Relaxed structures from a DFT study of interstitial O near the interface of amorphous HfO2 on amorphous InGaZn4O7

They can include metastable forms and reference structures, such as a clean host or a free molecule. Learned potentials proposed many of the starting structures, and made any amorphous part.

A periodic cell (Ga11Hf40In11O158Zn44, charge -2), relaxed in r2SCAN:
264
Lattice="11 0 0 0 11 0 0 0 26.5684" pbc="T T T"
O 4.357 8.685 0.165
O 2.949 6.579 0.609
O 0.073 7.264 0.697
In 1.565 2.587 0.807
O 6.772 9.051 0.906
O 9.705 9.61 0.997
Zn 0.163 10.89 1.033
Zn 7.356 7.196 1.183
Zn 5.913 1.855 1.334
O 6.157 5.642 1.308
O 1.356 4.543 1.404
Zn 2.795 8.425 1.397
O 5.157 0.039 1.617
O 1.804 10.012 1.612
In 7.952 10.608 1.601
Zn 4.391 6.117 1.91
O 10.907 1.675 2.018
Zn 3.304 0.084 2.189
Zn 10.2 8.037 2.254
O 7.823 1.495 2.414
O 2.67 1.92 2.454
Zn 5.534 9.178 2.501
O 5.468 3.266 2.564
O 8.933 4.183 2.666
Zn 6.955 4.433 2.653
Ga 9.342 2.417 2.773
O 8.454 7.313 2.829
O 4.227 7.863 2.876
Zn 1.497 5.204 3.159
O 3.482 5.461 3.577
O 7.056 9.969 3.59
Zn 1.027 1.884 3.697
In 3.787 3.268 3.698
O 0.149 6.495 3.718
O 10.294 9.184 3.979
In 9.079 5.741 4.132
O 3.999 10.638 4.05
Zn 5.818 0.292 4.33
O 1.761 3.567 4.414
O 10.008 1.912 4.513
Zn 8.226 8.725 4.48
O 7.121 4.922 4.597
Ga 3.656 7.085 4.574
O 2.214 8.372 4.596
Zn 10.175 10.976 4.722
Ga 0.44 7.954 4.808
O 5.061 2.1 5.008
O 1.296 0.327 5.085
Ga 2.754 10.05 5.18
Zn 6.415 3.386 5.43
O 8.307 7.225 5.698
O 5.077 7.404 5.703
Zn 1.067 4.711 5.879
O 10.068 4.973 5.882
Zn 9.6 3.076 6.1
Zn 6.566 6.173 6.082
O 8.929 10.426 6.11
O 2.401 6.106 6.243
O 6.05 10.854 6.355
Ga 1.221 1.358 6.642
O 0.125 7.946 6.611
Zn 4.707 1.294 6.721
O 7.807 2.438 6.709
Zn 5.406 9.006 6.736
O 5.423 4.541 6.838
O 0.498 3.001 6.902
O 3.322 9.496 6.888
Ga 7.708 0.521 6.952
In 9.508 6.583 7.347
O 2.894 1.133 7.399
Zn 3.761 5.302 7.39
Zn 10.201 9.579 7.379
Zn 2.028 7.661 7.55
O 0.172 0.28 7.716
O 7.695 5.531 7.983
O 6.397 8.343 8.333
O 5.321 2.021 8.416
In 6.656 3.657 8.373
Ga 2.698 10.448 8.466
Zn 0.71 3.886 8.688
O 10.77 5.581 8.734
O 7.797 0.28 8.755
O 2.68 4.118 8.777
O 3.554 6.887 8.786
O 9.434 8.397 8.764
O 1.516 9.065 8.867
Zn 3.386 2.344 9.158
Zn 4.683 8.339 9.435
Ga 0.292 0.916 9.453
In 6.802 6.471 9.614
O 4.241 10.225 9.575
Zn 5.702 0.661 9.738
O 2.093 0.755 9.841
O 10.738 2.602 9.776
In 7.722 9.367 9.803
O 5.43 4.875 9.981
In 3.371 5.471 10.342
In 10.991 8.926 10.33
Zn 8.316 1.318 10.445
O 7.447 3.099 10.356
O 10.187 10.875 10.429
Ga 10.347 5.899 10.47
O 4.262 1.957 10.901
O 8.497 6.117 10.868
O 6.064 7.989 10.858
O 0.566 7.102 11.113
O 6.919 10.971 11.089
Zn 5.647 3.313 11.294
O 8.974 8.881 11.501
In 3.377 10.879 11.495
Zn 8.447 4.259 11.609
Zn 10.795 2.615 11.735
O 10.466 4.533 11.718
O 2.432 4.406 11.88
O 1.644 9.699 11.947
O 3.751 6.839 12.03
O 9.128 1.56 12.304
Zn 2.077 7.848 12.286
Zn 9.511 10.603 12.314
Zn 2.794 2.56 12.36
Zn 8.366 7.398 12.559
Ga 5.188 7.899 12.627
O 4.773 9.716 12.645
O 1.035 1.781 12.893
Zn 6.497 10.701 12.964
O 5.147 3.891 13.077
Zn 0.387 5.443 13.189
O 3.641 0.96 13.302
Zn 3.51 5.118 13.337
O 6.622 6.965 13.359
O 8.162 4.064 13.496
Zn 1.193 10.636 13.718
O 6.632 1.532 13.786
Ga 8.344 2.253 13.899
Zn 6.455 5.023 13.918
O 9.624 6.624 13.864
O 1.472 6.918 13.857
O 10.279 9.871 13.93
O 7.334 9.523 14.263
Zn 10.869 8.039 14.413
Hf 4.812 2.138 14.535
O 2.873 3.095 14.622
O 10.856 4.18 14.635
O 4.63 8.082 14.693
Zn 4.122 10.075 14.653
Hf 0.933 2.446 14.907
O 2.295 9.425 14.898
O 3.469 5.599 15.139
O 9.552 1.597 15.173
Hf 9.252 5.233 15.363
O 1.132 0.59 15.477
O 7.241 5.849 15.538
Hf 6.576 7.828 15.514
Hf 8.878 10.203 15.48
Hf 2.669 7.392 15.654
O 4.761 0.593 15.868
O 5.174 3.57 15.897
O 8.143 3.705 16.12
O 0.706 7.835 16.191
O 8.569 8.292 16.184
O 7.659 0.469 16.501
Hf 3.221 4.249 16.638
O 1.532 3.08 16.736
O 10.39 9.918 16.757
O 6.067 9.263 16.932
Hf 1.469 10.112 16.895
O 5.494 6.687 16.994
O 9.773 5.989 17.106
Hf 8.729 2.118 17.195
O 3.105 8.696 17.181
Hf 6.475 4.686 17.269
O 2.411 5.961 17.397
Hf 5.878 0.213 17.599
Hf 10.238 7.932 17.598
O 1.861 0.647 18.09
O 10.139 3.469 18.091
O 7.092 2.726 18.187
O 4.611 4.292 18.234
Hf 4.783 8.123 18.198
O 10.057 0.984 18.323
Hf 0.8 2.252 18.549
O 7.614 5.547 18.589
O 0.746 9.075 18.639
O 4.66 10.104 18.841
O 7.35 0.237 19.06
O 2.157 3.808 19.064
O 8.997 8.703 19.124
O 5.016 1.594 19.172
Hf 9.462 5.076 19.204
O 0.175 6.589 19.196
Hf 2.054 5.846 19.453
O 3.733 6.968 19.504
Hf 9.203 10.726 19.657
O 5.984 7.893 19.854
Hf 4.046 3.317 19.967
Hf 7.024 2.054 20.27
O 8.451 3.596 20.328
Hf 4.262 0.079 20.518
O 0.419 2.036 20.548
Hf 7.771 7.935 20.604
Hf 0.969 8.94 20.575
O 2.314 10.433 20.692
O 8.773 1.193 20.916
O 10.643 4.602 20.911
O 8.851 6.347 20.884
O 5.737 3.475 21.037
O 3.196 1.799 21.051
O 3.196 4.89 21.122
O 10.723 10.463 21.078
O 2.281 7.627 21.27
O 6.005 0.641 21.481
Hf 4.527 7.426 21.458
O 8.258 9.706 21.467
Hf 9.796 2.81 21.631
O 4.683 9.5 21.777
Hf 1.48 0.907 21.894
O 10.723 7.975 22.125
O 5.563 5.869 22.171
Hf 10.109 5.886 22.426
O 6.686 8.057 22.388
O 1.138 5.797 22.649
O 7.693 2.672 22.72
Hf 6.463 10.145 22.779
O 1.506 3.028 22.903
Hf 6.359 4.238 22.909
Hf 2.675 4.561 23.049
O 1.25 9.784 23.001
Hf 9.889 10.012 23.014
O 10.724 1.147 23.095
O 10.082 3.945 23.334
O 3.649 7.41 23.335
Hf 1.562 7.681 23.348
O 8.133 5.662 23.437
O 4.5 3.561 23.593
O 8.181 0.008 23.656
O 2.598 0.835 23.657
O 8.828 8.471 24.009
O 5.626 0.679 24.286
Hf 7.171 7.274 24.265
Hf 0.269 2.595 24.588
O 5.958 9.016 24.605
Hf 7.621 1.654 24.666
O 0.022 6.904 24.683
Hf 3.984 1.96 24.83
O 2.518 5.747 24.828
Hf 1.785 10.503 24.946
O 7.075 3.726 24.986
Zn 8.966 4.346 24.994
O 10.727 9.883 24.968
O 5.615 6.176 25.138
O 2.215 8.548 25.164
O 9.378 2.179 25.294
O 2.255 3.017 25.422
Hf 3.928 7.267 25.377
O 10.848 4.285 25.776
Hf 9.913 8.217 25.782
O 3.563 0.172 25.908
O 8.271 7.028 26.041
O 0.813 1.007 26.057
Hf 5.447 10.303 26.131
Zn 5.816 4.505 26.264
Hf 1.091 5.781 26.338
O 7.111 0.617 26.431
O 4.953 2.742 26.396

A periodic cell (Ga11Hf40In11O158Zn44, charge -2), relaxed in r2SCAN:
264
Lattice="11 0 0 0 11 0 0 0 26.5684" pbc="T T T"
O 4.348 8.634 0.2
O 10.934 7.185 0.63
O 2.879 6.543 0.673
In 1.555 2.572 0.766
O 6.759 9.008 0.923
O 9.683 9.568 0.958
Zn 0.135 10.852 1.044
Zn 7.328 7.14 1.143
Zn 5.912 1.8 1.349
O 6.138 5.588 1.332
O 1.324 4.5 1.422
Zn 2.787 8.4 1.457
O 1.79 9.99 1.603
In 7.953 10.564 1.611
O 5.153 10.992 1.606
Zn 4.387 6.092 1.933
O 10.904 1.645 1.997
Zn 3.3 0.068 2.167
Zn 10.154 8.018 2.22
O 7.83 1.465 2.392
O 2.663 1.906 2.416
Zn 5.526 9.15 2.529
O 5.488 3.211 2.585
O 8.94 4.16 2.65
Zn 6.961 4.398 2.665
Ga 9.344 2.394 2.758
O 8.425 7.282 2.806
O 4.215 7.834 2.897
Zn 1.503 5.183 3.173
O 3.482 5.426 3.585
O 7.05 9.954 3.595
Zn 1.026 1.862 3.674
In 3.788 3.233 3.69
O 0.152 6.502 3.672
O 10.277 9.179 3.95
O 3.991 10.633 4.034
In 9.086 5.729 4.113
Zn 5.809 0.277 4.341
O 1.765 3.537 4.409
O 10.012 1.902 4.5
Zn 8.224 8.715 4.483
O 7.142 4.899 4.598
Ga 3.633 7.05 4.607
O 2.206 8.372 4.583
Zn 10.174 10.966 4.724
Ga 0.43 7.956 4.779
O 5.058 2.083 5.015
O 1.293 0.318 5.081
Ga 2.755 10.044 5.175
Zn 6.419 3.367 5.427
O 8.32 7.212 5.683
O 5.082 7.387 5.703
Zn 1.087 4.7 5.873
O 10.09 4.975 5.859
Zn 9.611 3.077 6.086
Zn 6.582 6.163 6.074
O 8.935 10.408 6.11
O 2.426 6.114 6.198
O 6.054 10.841 6.354
Ga 1.225 1.361 6.634
O 0.136 7.945 6.589
Zn 4.721 1.288 6.735
O 7.822 2.429 6.699
Zn 5.41 8.987 6.745
O 5.442 4.536 6.822
Ga 7.716 0.51 6.947
O 0.509 3.01 6.897
O 3.327 9.484 6.88
In 9.523 6.586 7.338
O 2.899 1.12 7.383
Zn 3.787 5.315 7.357
Zn 10.235 9.587 7.386
Zn 2.049 7.699 7.52
O 0.137 0.329 7.71
O 7.71 5.541 7.973
O 6.408 8.343 8.34
O 5.333 2.031 8.417
In 6.673 3.667 8.368
Ga 2.718 10.459 8.467
Zn 0.731 3.894 8.685
O 2.704 4.127 8.725
O 10.759 5.568 8.731
O 3.565 6.921 8.743
O 7.77 0.287 8.753
O 9.442 8.404 8.757
O 1.49 9.109 8.827
Zn 3.403 2.358 9.157
Ga 0.302 0.944 9.453
Zn 4.71 8.347 9.463
In 6.834 6.478 9.62
O 4.253 10.232 9.575
Zn 5.734 0.658 9.736
O 2.107 0.785 9.828
O 10.79 2.634 9.821
In 7.739 9.373 9.812
O 5.448 4.888 9.947
In 3.389 5.497 10.279
In 10.992 8.954 10.327
Zn 8.35 1.351 10.431
O 7.484 3.13 10.354
O 10.161 10.902 10.393
Ga 10.358 5.906 10.471
O 4.297 1.944 10.892
O 8.512 6.122 10.891
O 6.116 8.007 10.874
O 0.596 7.12 11.052
O 6.97 10.995 11.104
Zn 5.686 3.324 11.274
O 8.991 8.875 11.512
In 3.385 10.914 11.507
Zn 8.46 4.281 11.671
Zn 10.875 2.666 11.783
O 2.503 4.395 11.801
O 10.49 4.577 11.765
O 3.771 6.911 11.947
O 1.629 9.772 11.909
Zn 2.099 7.92 12.196
O 9.182 1.621 12.292
Zn 9.478 10.636 12.272
Zn 2.897 2.587 12.359
Zn 8.337 7.405 12.597
Ga 5.207 7.929 12.645
O 4.778 9.744 12.615
O 1.118 1.874 12.983
O 5.2 3.893 13.039
Zn 6.491 10.713 12.964
Zn 3.601 5.161 13.199
Zn 0.328 5.576 13.224
O 3.736 1.017 13.346
O 6.591 6.952 13.413
O 8.187 4.093 13.566
Zn 1.133 10.851 13.733
O 6.662 1.538 13.786
O 1.448 7.064 13.776
Ga 8.367 2.275 13.875
O 9.637 6.685 13.911
O 10.278 9.996 13.892
Zn 6.45 4.994 14.069
O 7.327 9.542 14.275
Zn 10.872 8.179 14.38
Hf 4.904 2.184 14.594
O 3.037 3.206 14.654
O 10.913 4.265 14.697
O 4.64 8.217 14.714
Zn 4.105 10.185 14.664
O 3.502 5.76 14.932
O 2.226 9.637 14.863
Hf 1.155 2.679 15.002
O 9.4 1.545 15.216
Hf 9.321 5.324 15.474
Hf 2.672 7.554 15.522
Hf 8.851 10.307 15.45
O 1.118 0.84 15.576
O 7.346 5.915 15.615
Hf 6.586 7.857 15.587
O 5.362 3.787 15.8
O 4.8 0.66 15.945
O 0.7 7.796 16.142
O 8.255 3.79 16.247
O 8.579 8.358 16.202
O 7.607 0.44 16.594
Hf 3.434 4.565 16.585
O 10.435 9.978 16.614
O 1.738 3.401 16.842
Hf 1.499 10.306 16.923
O 5.546 6.599 17.045
O 5.988 9.144 17.025
O 3.077 8.925 17.107
Hf 8.728 2.1 17.23
O 2.909 6.379 17.226
O 9.854 6.053 17.258
Hf 6.58 4.718 17.365
Hf 10.269 8.06 17.535
Hf 5.832 0.038 17.668
O 1.948 0.829 18.121
O 10.171 3.518 18.157
O 4.669 4.232 18.241
Hf 4.444 7.824 18.216
O 10.098 1.018 18.311
O 7.172 2.816 18.296
Hf 0.871 2.415 18.582
O 0.645 9.306 18.592
O 7.651 5.693 18.725
O 4.612 9.933 18.926
O 7.363 0.24 19.088
O 8.97 8.717 19.062
O 5.034 1.546 19.214
Hf 9.49 5.137 19.263
O 2.115 3.934 19.378
O 0.348 6.86 19.461
Hf 9.248 10.726 19.632
O 3.592 6.729 19.72
O 5.849 7.735 19.825
Hf 4.049 3.298 19.998
Hf 7.049 2.028 20.305
O 8.517 3.652 20.414
Hf 1.789 5.707 20.407
Hf 7.705 7.882 20.443
Hf 4.244 0.013 20.522
O 0.437 1.999 20.54
Hf 0.931 8.826 20.492
O 2.293 10.361 20.676
O 8.828 1.195 20.904
O 10.775 4.687 20.894
O 8.869 6.395 20.984
O 3.193 1.751 21.064
O 5.768 3.484 21.056
O 10.734 10.37 21.072
O 2.318 7.683 21.406
O 8.242 9.649 21.389
O 6.015 0.602 21.488
O 3.38 4.755 21.465
Hf 4.566 7.39 21.537
Hf 9.871 2.799 21.622
O 4.66 9.463 21.816
Hf 1.484 0.826 21.882
O 10.779 7.939 22.152
O 6.663 8.047 22.271
O 1.246 5.75 22.525
O 5.687 5.916 22.518
Hf 10.069 5.933 22.56
O 7.714 2.584 22.735
Hf 6.486 10.088 22.734
O 1.439 2.97 22.863
Hf 6.371 4.118 22.953
Hf 9.873 9.909 22.97
O 10.705 1.083 23.07
O 1.269 9.751 23.055
O 10.116 3.923 23.329
Hf 2.687 4.38 23.317
O 3.675 7.437 23.44
Hf 1.586 7.666 23.392
O 8.173 5.537 23.504
O 4.529 3.436 23.649
O 8.188 10.91 23.649
O 2.553 0.811 23.693
O 8.788 8.309 23.876
Hf 7.023 7.137 24.122
O 5.638 0.621 24.296
Hf 0.259 2.506 24.556
O 10.933 6.777 24.578
O 5.99 8.953 24.584
Hf 7.639 1.557 24.659
Hf 4.016 1.815 24.862
O 2.424 5.751 24.86
O 10.651 9.806 24.939
O 7.045 3.619 25.015
Zn 8.96 4.25 25.008
Hf 1.744 10.44 24.97
O 5.548 6.121 25.245
O 2.123 8.481 25.25
O 9.38 2.126 25.288
O 2.271 3.027 25.325
Hf 3.886 7.215 25.456
Hf 9.804 8.126 25.698
O 10.856 4.193 25.795
O 3.565 0.061 25.902
O 8.149 6.999 25.958
O 0.817 0.98 26.053
Hf 5.48 10.205 26.133
Zn 5.789 4.425 26.298
O 7.123 0.542 26.423
O 4.89 2.677 26.445
Hf 1.025 5.732 26.384

A periodic cell (Ga11Hf40In11O158Zn44, charge -2), relaxed in r2SCAN:
264
Lattice="11 0 0 0 11 0 0 0 26.5684" pbc="T T T"
O 4.381 8.662 0.151
O 10.941 7.184 0.595
O 2.919 6.531 0.659
In 1.535 2.518 0.812
O 6.808 8.979 0.857
O 9.716 9.55 0.885
Zn 0.198 10.796 1.005
Zn 7.327 7.093 1.094
O 6.169 5.527 1.328
Zn 5.901 1.824 1.4
Zn 2.823 8.41 1.407
O 1.304 4.479 1.451
In 7.978 10.559 1.534
O 5.203 10.992 1.521
O 1.83 9.982 1.663
Zn 4.411 6.034 1.909
O 10.899 1.604 1.999
Zn 3.36 0.069 2.147
Zn 10.148 7.984 2.188
O 7.824 1.477 2.281
Zn 5.568 9.157 2.427
O 2.661 1.879 2.463
Ga 9.334 2.375 2.743
O 5.447 3.202 2.659
O 8.92 4.138 2.685
Zn 6.94 4.371 2.69
O 8.416 7.265 2.789
O 4.276 7.825 2.834
Zn 1.479 5.169 3.205
O 3.458 5.446 3.602
O 7.064 9.969 3.555
Zn 1.01 1.829 3.693
O 0.123 6.481 3.684
In 3.748 3.227 3.751
O 10.273 9.155 3.929
O 3.998 10.581 4.016
In 9.049 5.716 4.125
Zn 5.795 0.226 4.375
O 1.727 3.524 4.44
Zn 8.195 8.674 4.425
O 9.971 1.868 4.493
Ga 3.699 7.102 4.515
O 7.099 4.875 4.635
O 2.218 8.33 4.602
Zn 10.141 10.932 4.706
Ga 0.424 7.934 4.779
O 1.279 0.296 5.093
O 5.013 2.047 5.061
Ga 2.747 10.029 5.169
Zn 6.359 3.35 5.46
O 8.271 7.204 5.676
O 5.059 7.379 5.71
Zn 1.022 4.668 5.926
O 10.025 4.944 5.873
Zn 9.553 3.047 6.087
Zn 6.532 6.131 6.107
O 8.912 10.408 6.114
O 2.31 6.041 6.37
O 6.023 10.829 6.379
O 0.078 7.931 6.579
Ga 1.182 1.335 6.65
O 7.766 2.41 6.732
Zn 4.673 1.266 6.781
Zn 5.361 8.976 6.769
O 0.442 2.972 6.93
O 5.349 4.497 6.88
O 3.323 9.52 6.885
Ga 7.691 0.494 6.951
In 9.463 6.567 7.333
O 2.849 1.136 7.42
Zn 10.192 9.557 7.377
Zn 3.701 5.271 7.488
Zn 1.956 7.596 7.598
O 0.121 0.275 7.727
O 7.626 5.523 7.973
In 6.585 3.64 8.416
O 6.349 8.333 8.361
O 5.243 1.998 8.504
Ga 2.671 10.44 8.475
Zn 0.651 3.873 8.725
O 10.687 5.558 8.735
O 7.71 0.256 8.763
O 9.407 8.382 8.764
O 1.471 9.059 8.84
O 2.612 4.123 8.906
O 3.516 6.883 8.867
Zn 3.323 2.337 9.218
Ga 0.247 0.912 9.464
Zn 4.644 8.344 9.492
In 6.743 6.448 9.622
O 4.206 10.239 9.6
Zn 5.751 0.542 9.654
O 2.05 0.748 9.846
O 10.69 2.585 9.825
In 7.713 9.332 9.826
O 5.363 4.87 10.022
In 10.965 8.934 10.339
O 7.383 3.099 10.398
O 10.109 10.87 10.411
Zn 8.282 1.334 10.465
In 3.311 5.495 10.465
Ga 10.288 5.9 10.476
O 8.438 6.104 10.882
O 6.076 7.983 10.88
O 4.095 2.073 11.037
O 0.555 7.088 11.073
O 6.911 10.974 11.114
Zn 5.594 3.335 11.372
O 8.957 8.85 11.515
In 3.335 10.961 11.549
Zn 8.417 4.249 11.647
O 10.421 4.529 11.72
Zn 10.762 2.605 11.8
O 1.586 9.762 11.909
O 2.294 4.578 12.07
O 3.731 6.893 12.085
Zn 2.076 7.931 12.203
O 9.082 1.576 12.335
Zn 9.42 10.606 12.291
Zn 2.751 2.646 12.394
Zn 8.311 7.374 12.576
Ga 5.181 7.936 12.624
O 4.735 9.726 12.576
O 1.034 1.776 12.951
Zn 6.387 10.78 12.98
O 5.133 4.009 13.143
Zn 0.558 5.434 13.083
O 6.566 7 13.439
O 3.736 0.911 13.462
O 8.16 4.072 13.549
Zn 3.467 5.086 13.631
Zn 1.058 10.823 13.703
O 6.543 1.621 13.791
O 1.416 7.084 13.798
Ga 8.287 2.251 13.948
O 9.585 6.614 13.856
O 10.233 9.921 13.902
Zn 6.458 5.052 14.019
O 7.213 9.571 14.271
O 2.94 3.172 14.367
Zn 10.761 8.067 14.379
O 10.938 4.214 14.594
Zn 4.087 10.258 14.627
Hf 4.808 2.239 14.696
O 4.553 8.206 14.714
O 2.209 9.668 14.852
Hf 1.129 2.64 14.996
O 9.395 1.492 15.207
Hf 9.272 5.182 15.313
O 3.124 5.736 15.434
Hf 8.78 10.284 15.409
Hf 2.619 7.693 15.457
O 1.026 0.787 15.575
O 7.275 5.867 15.617
Hf 6.536 7.829 15.572
O 4.758 0.704 16.043
O 5.126 3.794 15.99
O 8.494 8.311 16.119
O 8.196 3.675 16.182
O 0.684 7.923 16.179
O 7.515 0.471 16.447
O 10.269 9.953 16.7
O 1.877 3.254 16.779
Hf 1.334 10.241 16.891
O 9.836 5.982 17.033
O 5.407 6.643 17.023
O 5.907 9.142 17.043
Hf 3.367 4.64 17.164
O 2.959 8.82 17.174
Hf 8.73 2.003 17.305
Hf 6.622 4.703 17.386
Hf 10.16 7.96 17.527
Hf 5.875 0.125 17.689
O 10.32 3.474 17.977
O 1.962 0.663 18.082
Hf 4.515 8.004 18.221
O 10.237 1.002 18.317
O 7.268 2.95 18.315
O 2.975 6.293 18.29
O 4.882 4.28 18.432
Hf 0.971 2.298 18.533
O 7.758 5.894 18.674
O 0.466 9.27 18.695
O 7.649 0.479 18.852
O 8.762 8.693 18.896
O 4.775 9.971 19.048
Hf 9.635 5.072 19.11
O 0.207 6.665 19.146
O 5.237 1.534 19.212
O 2.352 3.884 19.15
Hf 9.37 10.63 19.599
O 5.614 7.399 19.849
Hf 1.835 5.684 20.047
Hf 4.328 3.314 20.166
Hf 7.683 7.598 20.206
O 8.764 3.575 20.254
Hf 7.143 2.065 20.39
O 0.542 2.039 20.502
Hf 1.187 8.897 20.494
O 2.753 7.545 20.642
Hf 4.48 0.128 20.668
O 6.23 4.072 20.661
O 10.982 4.678 20.731
O 2.518 10.329 20.682
O 3.11 1.729 20.785
O 8.965 1.099 20.895
O 9.007 6.347 20.865
O 10.935 10.441 21.042
O 6.457 0.188 21.212
O 3.527 4.938 21.288
O 8.495 9.426 21.308
Hf 9.966 2.745 21.561
O 5.285 2.259 21.741
Hf 4.72 7.398 21.731
Hf 1.601 0.834 21.794
O 4.789 9.433 21.941
O 6.785 7.873 22.106
O 10.934 7.977 22.055
O 1.375 5.941 22.344
Hf 10.218 5.911 22.402
O 7.818 2.615 22.555
Hf 6.78 9.878 22.643
Hf 6.215 3.897 22.694
O 5.727 5.883 22.801
O 1.64 3.091 22.901
Hf 9.96 9.957 22.869
O 10.873 1.093 23.048
O 1.502 9.692 22.959
O 10.273 3.935 23.205
Hf 2.77 4.607 23.183
O 3.536 7.346 23.381
O 8.463 5.688 23.464
Hf 1.499 7.701 23.499
O 8.304 10.997 23.499
O 2.66 0.854 23.603
O 4.447 3.622 23.789
O 8.712 8.464 23.89
Hf 7.096 7.011 24.125
O 5.691 0.676 24.277
Hf 0.369 2.545 24.525
O 10.935 6.807 24.536
O 6.023 8.879 24.488
Hf 7.678 1.565 24.59
Hf 4.065 1.884 24.829
O 7.087 3.637 24.813
Zn 9.01 4.27 24.825
O 10.787 9.718 24.783
O 2.377 5.752 24.862
Hf 1.848 10.488 24.889
O 9.441 2.165 25.151
O 2.163 8.518 25.281
O 5.581 6.201 25.375
O 2.29 2.938 25.48
Hf 3.89 7.216 25.463
Hf 9.794 8.158 25.648
O 10.872 4.208 25.74
O 3.615 0.075 25.839
O 8.211 6.928 25.935
O 0.818 0.905 26.008
Hf 5.546 10.205 26.009
Zn 5.871 4.417 26.174
O 7.263 0.427 26.28
O 5.046 2.655 26.421
Hf 1.022 5.694 26.413
